Relaxed point defects in MgO2Li2 (P-3m1)

Each is one defect in a periodic cell, named by the atoms that it adds and removes. Nearby atoms may have rearranged, and its site needn't be the most stable one. Unless it was free, the lattice is the bulk crystal's, which may come from another functional.

F in place of one O atom (FLi32Mg16O31, atomic moments summing to 0.4 μB), loosely relaxed in r2SCAN:
80
Lattice="7.7003 2.6675 -5.1257 -1.5401 8.0024 -5.1257 7.7003 2.6675 5.1257" pbc="T T T"
Li 6.177 8.892 -8.375
Li 6.169 7.115 -7.03
Li 4.648 9.749 -6.999
Li 7.711 9.771 -7.026
O 4.635 6.217 -6.33
O 7.708 6.227 -6.33
O 3.114 8.882 -6.335
O 6.178 8.887 -6.336
O 9.259 8.887 -6.338
O 10.792 11.545 -6.338
Mg 1.562 7.99 -5.161
Mg 7.714 8 -5.15
Mg 6.133 5.35 -5.132
Mg 4.628 7.997 -5.127
Mg 6.168 10.644 -5.118
Mg 9.257 10.66 -5.146
O 7.721 9.762 -3.96
O 4.583 4.433 -3.944
O 0.031 7.081 -3.94
O 3.097 7.103 -3.935
O 9.253 7.104 -3.935
O 6.153 7.151 -3.945
O 4.637 9.774 -3.923
O 10.794 9.772 -3.936
O 12.334 12.439 -3.935
F 7.196 4.732 -3.441
Li 9.266 8.883 -3.253
Li 10.8 11.54 -3.253
Li 3.082 3.545 -3.246
Li 6.007 3.471 -3.161
Li 9.283 3.532 -3.249
Li 1.563 6.218 -3.246
Li 4.633 6.216 -3.245
Li 10.788 6.209 -3.249
Li 7.698 6.395 -3.161
Li 3.097 8.873 -3.246
Li 6.171 8.895 -3.246
Li 12.325 8.889 -3.23
Li 3.14 1.762 -1.944
Li 10.795 4.442 -1.9
Li 1.551 4.451 -1.908
Li 4.616 4.464 -1.872
Li 3.093 7.106 -1.901
Li 6.143 7.108 -1.873
Li 9.282 7.104 -1.874
Li 12.324 7.106 -1.904
Li 7.745 9.737 -1.944
Li 4.621 9.768 -1.908
Li 10.795 9.772 -1.891
Li 7.659 4.469 -1.745
O 6.139 3.528 -1.155
O 3.104 3.552 -1.22
O 9.239 3.558 -1.216
O 4.625 6.222 -1.193
O 10.795 6.212 -1.209
O 13.863 6.216 -1.204
O 7.714 6.256 -1.155
O 6.177 8.873 -1.22
O 9.266 8.866 -1.209
Mg 1.633 2.666 -0.093
Mg 6.208 10.59 -0.093
Mg 4.646 2.654 0.008
Mg 3.089 5.333 0
Mg 6.15 5.339 0.031
Mg 9.267 5.34 0.007
Mg 12.33 5.325 -0.025
Mg 4.625 7.997 0
Mg 7.724 7.988 0.007
Mg 10.79 7.997 -0.002
O 3.124 1.767 1.185
O 4.625 4.446 1.202
O 7.718 4.436 1.181
O 10.807 4.437 1.165
O 6.162 7.108 1.201
O 9.253 7.102 1.202
Li 9.269 3.54 1.861
Li 6.179 3.555 1.89
Li 7.71 6.208 1.89
Li 7.739 4.424 3.257
O 9.342 3.499 3.794
